Relaxed surfaces of MgC2S2O6F6 (R-3)

Miller indices refer to the conventional cell with roughly a = 5.0 Å, c = 31.0 Å. A slab's termination, or an adsorbate's site, needn't be the most stable one. Unless it was free, the lattice is the bulk crystal's, which may come from another functional.

A (01-12) slab (6 C, 18 F, 3 Mg, 18 O and 6 S atoms), relaxed in r2SCAN+rVV10:
51
Lattice="5.026 0 0 0 10.7695 0 0 0 26.4562" pbc="T T F"
S 2.601 7.295 7.318
O 3.91 7.966 7.522
F 1.31 1.641 7.633
F 2.986 5.754 7.745
O 0.601 10.368 8.035
C 0.522 0.769 8.19
O 1.697 7.634 8.446
F 4.67 1.388 8.923
Mg 0.026 8.501 9.069
F 0.737 4.265 9.777
O 3.468 9.654 9.821
O 4.515 6.92 10.258
F 2.078 1.391 10.567
F 3.773 4.031 10.611
O 1.161 9.395 10.61
C 5.02 4.418 10.866
S 2.555 9.625 10.948
S 0.002 6.186 11.399
C 2.563 0.601 11.539
O 1.397 6.452 11.704
F 3.803 0.982 11.821
F 0.492 3.664 11.847
O 3.037 8.868 12.087
F 1.8 0.726 12.616
O 4.149 6.194 12.557
Mg 2.513 7.251 13.228
F 3.226 3.007 13.84
O 0.877 8.308 13.899
O 1.989 5.635 14.369
F 4.534 0.069 14.609
F 1.223 2.75 14.635
O 3.629 8.051 14.753
C 2.463 3.132 14.917
S 5.024 8.316 15.057
S 2.471 4.877 15.508
C 0.006 10.084 15.59
O 3.865 5.107 15.846
F 1.253 10.471 15.845
F 2.948 2.342 15.889
O 0.511 7.582 16.198
O 1.558 4.849 16.636
F 4.289 10.237 16.679
Mg 5 6.001 17.387
F 0.356 2.344 17.534
O 3.329 6.869 18.011
C 4.504 2.963 18.266
O 4.425 4.135 18.421
F 2.039 8.748 18.712
F 3.716 2.092 18.823
O 1.116 6.537 18.935
S 2.425 7.207 19.138

A (0001) slab (2 C, 6 F, 1 Mg, 6 O and 2 S atoms), relaxed in r2SCAN+rVV10:
17
Lattice="5.026 0 0 -2.513 4.3526 0 0 0 22.0147" pbc="T T F"
F 3.779 0.127 7.167
F 0.733 1.016 7.167
F 3.026 3.209 7.167
C 0 0 7.611
S 0 0 9.454
O -0.51 1.314 9.805
O 1.63 3.254 9.805
O -1.12 4.137 9.805
Mg 0 2.902 11.007
O 3.023 0.137 12.21
O 1.12 1.666 12.21
O 3.396 2.55 12.21
S 2.513 1.451 12.561
C 2.513 1.451 14.404
F 1.78 0.435 14.847
F 3.76 1.324 14.847
F 2 2.594 14.847

A (2-1-16) slab (10 C, 30 F, 5 Mg, 30 O and 10 S atoms), relaxed in r2SCAN+rVV10:
85
Lattice="8.7053 0 0 2.9018 11.5249 0 0 0 24.917" pbc="T T F"
S 7.084 0.507 7.233
O 8.773 11.223 7.538
O 3.277 8.792 7.63
F 6.546 1.986 7.711
F 1.922 3.097 7.862
O 8.462 8.485 7.888
O 5.681 9.077 7.993
F 4.072 3.237 8.1
F 9.593 6.615 8.123
O 8.13 0.263 8.243
C 8.521 7.338 8.182
Mg 7.259 10.258 8.261
O 3.193 0.408 8.402
F 7.526 6.614 8.599
S 4.33 8.971 8.575
C 2.929 3.012 8.726
F 4.596 6.36 8.725
S 2.935 1.333 9.498
C 4.408 7.397 9.538
O 4.128 9.958 9.633
F 2.761 3.922 9.685
O 1.611 1.233 10.081
F 6.261 4.198 10.082
Mg 11.577 11.476 10.143
F 3.251 7.233 10.185
O 7.586 9.942 10.195
F 8.418 4.292 10.311
F 5.399 7.431 10.431
O 10.01 10.108 10.422
O 4.026 1.387 10.458
O 7.476 1.53 10.73
C 7.262 4.127 10.952
F 8.836 7.461 11.046
S 8.73 10.06 11.095
S 7.248 2.486 11.797
F 7.125 5.094 11.858
C 8.722 8.434 11.961
F 1.863 5.358 12.116
O 8.543 11.041 12.144
O 3.282 11.13 12.154
F 4.025 5.435 12.3
O 5.918 2.418 12.382
Mg 4.353 1.096 12.459
O 5.689 11.299 12.535
F 7.582 8.282 12.617
O 8.325 2.587 12.763
O 3.064 2.675 12.773
F 9.744 8.358 12.801
C 2.885 5.283 12.956
F 4.482 8.623 13.059
S 4.359 11.23 13.12
S 2.877 3.657 13.822
F 2.771 6.255 13.871
C 4.345 9.589 13.965
O 1.23 0.662 14.187
O 4.679 0.804 14.459
O 1.597 3.609 14.496
F 6.208 6.286 14.486
F 3.189 9.425 14.607
O 4.021 3.775 14.722
F 8.356 6.483 14.732
O 7.095 0.959 14.836
Mg 8.735 2.241 14.774
F 5.346 9.518 14.835
F 8.846 9.794 15.232
O 7.479 3.759 15.284
S 5.77 0.859 15.419
C 7.199 6.32 15.379
F 7.011 7.357 16.192
C 8.678 10.705 16.191
S 7.277 4.746 16.342
F 4.081 7.103 16.318
O 5.512 1.784 16.515
O 0.576 1.929 16.674
Mg 4.348 3.459 16.656
C 3.086 6.379 16.735
F 2.014 7.102 16.794
F 7.535 10.48 16.817
O 5.926 4.64 16.924
O 3.145 5.231 17.029
F 9.685 10.62 17.055
F 2.159 0.206 17.206
O 8.33 4.924 17.287
O 2.834 2.494 17.379
S 1.622 1.685 17.684

A (0001) slab (4 C, 12 F, 2 Mg, 12 O and 4 S atoms), relaxed in r2SCAN+rVV10 with the first 18 atoms held:
34
Lattice="5.026 0 0 -2.513 4.3526 0 0 0 32.386" pbc="T T F"
Mg 0 2.902 11.007
O 2.994 0.136 12.222
O 1.133 1.692 12.222
O 3.411 2.525 12.222
S 2.513 1.451 12.575
C 2.513 1.451 14.414
F 1.759 0.461 14.855
F 3.747 1.293 14.855
F 2.032 2.599 14.855
F 0.481 1.754 17.531
F -1.234 3.06 17.531
F 0.754 3.892 17.531
C 0 2.902 17.972
S 0 2.902 19.811
O -0.898 1.827 20.164
O 1.38 2.661 20.164
O -0.481 4.217 20.164
Mg 2.513 1.451 21.379
F 3.779 0.127 7.167
F 0.733 1.016 7.167
F 3.026 3.209 7.167
C 0 0 7.611
S 0 0 9.454
O -0.51 1.314 9.805
O 1.63 3.254 9.805
O -1.12 4.137 9.805
O 3.633 0.215 22.581
O 0.883 1.099 22.581
O 3.023 3.038 22.581
S 0 0 22.932
C 0 0 24.775
F -0.513 1.143 25.219
F 1.78 3.337 25.219
F -1.266 4.225 25.219
